Relaxed crystal structures

MgTeO3 (Pnma), relaxed in r2SCAN+rVV10:
{"group": "Pnma", "cell": {"a": 5.97, "b": 7.598, "c": 5.269}, "sites": [["Mg", "4b", 0, 0, 0.5], ["Te", "4c", -0.0117, 0.25, 0.9869], ["O", "4c", 0.0517, 0.25, 0.3405], ["O", "8d", 0.1807, 0.0664, 0.8577]]}

K2TiTeO6 (Fm-3m), relaxed in r2SCAN+rVV10:
{"group": "Fm-3m", "cell": {"a": 7.791}, "sites": [["K", "8c", 0.25, 0.25, 0.25], ["Ti", "4b", 0.5, 0.5, 0.5], ["Te", "4a", 0, 0, 0], ["O", "24e", 0.2472, 0, 0]]}

K2HfTeO6 (Fm-3m), relaxed in r2SCAN+rVV10:
{"group": "Fm-3m", "cell": {"a": 7.987}, "sites": [["K", "8c", 0.25, 0.25, 0.25], ["Hf", "4b", 0.5, 0.5, 0.5], ["Te", "4a", 0, 0, 0], ["O", "24e", 0.2407, 0, 0]]}

Al2TeO6 (Fddd), relaxed in r2SCAN+rVV10:
{"group": "Fddd", "origin": 1, "cell": {"a": 5.264, "b": 15.801, "c": 9.145}, "sites": [["Te", "8a", 0, 0, 0], ["Al", "16f", 0, 0.3343, 0], ["O", "16g", 0, 0, 0.21], ["O", "32h", -0.0019, 0.3338, 0.2078]]}
